Relaxed surfaces of KMnS2 (P-1)

Miller indices refer to the conventional cell with roughly a = 7.5 Å, b = 8.5 Å, c = 10.1 Å, alpha = 101.5°, beta = 90.0°, gamma = 100.8°. A slab's termination, or an adsorbate's site, needn't be the most stable one. Unless it was free, the lattice is the bulk crystal's, which may come from another functional.

A (010) slab with H added as an adsorbate (1 H, 12 K, 12 Mn and 24 S atoms, net moment 1 μB), relaxed in r2SCAN with the first 24 atoms held:
49
Lattice="7.5263 0 0 -0.0033 20.2178 0 0 0 21.9815" pbc="T T F"
K 5.287 1.129 6.819
K 5.283 7.351 6.807
K 5.286 11.237 6.819
K 5.282 17.46 6.807
S 0.294 5.89 7.528
S 0.204 9.294 7.505
S 0.292 15.999 7.528
S 0.202 19.403 7.505
S 0.293 2.584 7.558
S 0.291 12.693 7.558
Mn 1.604 7.597 8.339
Mn 1.603 17.705 8.339
Mn 1.613 0.869 8.361
Mn 1.66 4.252 8.407
Mn 1.611 10.978 8.361
Mn 1.659 14.36 8.407
S 3.27 9.283 8.499
S 3.269 19.392 8.499
S 3.248 2.544 8.638
S 3.251 5.932 8.645
S 3.246 12.653 8.638
S 3.249 16.041 8.645
K 5.79 4.234 9.308
K 5.788 14.343 9.308
K 6.047 9.273 10.166
K 6.087 19.253 10.153
S 1.055 0.771 10.842
S 1.075 7.614 10.829
S 1.054 10.979 10.831
S 1.026 17.611 10.827
Mn 2.667 2.674 11.028
S 0.961 4.349 10.954
S 1.033 14.322 10.981
Mn 2.61 19.252 10.985
Mn 2.652 9.282 11.067
Mn 2.699 12.63 11.114
Mn 2.708 15.98 11.145
Mn 2.719 5.945 11.175
S 4.155 0.734 11.875
S 4.028 10.94 11.921
S 4.17 4.308 12.039
S 4.005 7.672 11.977
S 4.109 14.303 11.981
S 4.006 17.675 11.97
K 6.669 2.406 12.578
K 6.554 6.245 12.696
K 6.56 12.358 12.668
K 6.539 16.215 12.703
H 3.739 0.586 13.142

A (010) slab with H added as an adsorbate (1 H, 12 K, 12 Mn and 24 S atoms, net moment 1 μB), relaxed in r2SCAN with the first 24 atoms held:
49
Lattice="7.5263 0 0 -0.0033 20.2178 0 0 0 21.9815" pbc="T T F"
K 5.287 1.129 6.819
K 5.283 7.351 6.807
K 5.286 11.237 6.819
K 5.282 17.46 6.807
S 0.294 5.89 7.528
S 0.204 9.294 7.505
S 0.292 15.999 7.528
S 0.202 19.403 7.505
S 0.293 2.584 7.558
S 0.291 12.693 7.558
Mn 1.604 7.597 8.339
Mn 1.603 17.705 8.339
Mn 1.613 0.869 8.361
Mn 1.66 4.252 8.407
Mn 1.611 10.978 8.361
Mn 1.659 14.36 8.407
S 3.27 9.283 8.499
S 3.269 19.392 8.499
S 3.248 2.544 8.638
S 3.251 5.932 8.645
S 3.246 12.653 8.638
S 3.249 16.041 8.645
K 5.79 4.234 9.308
K 5.788 14.343 9.308
K 6.055 9.275 10.172
K 6.025 19.387 10.157
S 1.072 0.859 10.84
S 1.067 7.577 10.839
S 1.07 10.967 10.845
S 1.066 17.687 10.835
S 1.047 4.227 10.986
S 1.045 14.336 10.986
Mn 2.703 2.531 11.113
Mn 2.714 5.911 11.143
Mn 2.657 9.258 11.076
Mn 2.706 12.641 11.12
Mn 2.711 16.018 11.139
Mn 2.582 19.366 11.288
S 4.024 0.822 11.921
S 4.025 10.926 11.923
S 4.028 17.723 11.94
S 4.115 4.211 11.972
S 4.023 7.619 11.954
S 4.116 14.326 11.974
K 6.561 2.263 12.678
K 6.558 6.155 12.673
K 6.555 12.382 12.663
K 6.565 16.277 12.689
H 2.082 19.403 12.734

A (010) slab (12 K, 12 Mn and 24 S atoms), relaxed in r2SCAN with the first 24 atoms held:
48
Lattice="7.5263 0 0 -0.0033 20.2178 0 0 0 21.9815" pbc="T T F"
K 5.287 1.129 6.819
K 5.283 7.351 6.807
K 5.286 11.237 6.819
K 5.282 17.46 6.807
S 0.294 5.89 7.528
S 0.204 9.294 7.505
S 0.292 15.999 7.528
S 0.202 19.403 7.505
S 0.293 2.584 7.558
S 0.291 12.693 7.558
Mn 1.604 7.597 8.339
Mn 1.603 17.705 8.339
Mn 1.613 0.869 8.361
Mn 1.66 4.252 8.407
Mn 1.611 10.978 8.361
Mn 1.659 14.36 8.407
S 3.27 9.283 8.499
S 3.269 19.392 8.499
S 3.248 2.544 8.638
S 3.251 5.932 8.645
S 3.246 12.653 8.638
S 3.249 16.041 8.645
K 5.79 4.234 9.308
K 5.788 14.343 9.308
K 6.057 9.274 10.171
K 6.056 19.384 10.174
S 1.072 0.859 10.845
S 1.069 7.578 10.838
S 1.07 10.967 10.845
S 1.069 17.688 10.837
S 1.048 4.228 10.986
S 1.046 14.338 10.983
Mn 2.707 2.532 11.122
Mn 2.716 5.914 11.145
Mn 2.658 9.26 11.074
Mn 2.705 12.644 11.12
Mn 2.713 16.023 11.144
Mn 2.657 19.372 11.072
S 4.026 0.82 11.921
S 4.028 10.929 11.918
S 4.116 4.215 11.977
S 4.024 7.621 11.956
S 4.115 14.325 11.976
S 4.022 17.729 11.954
K 6.557 2.277 12.658
K 6.56 6.164 12.68
K 6.554 12.382 12.66
K 6.559 16.275 12.675
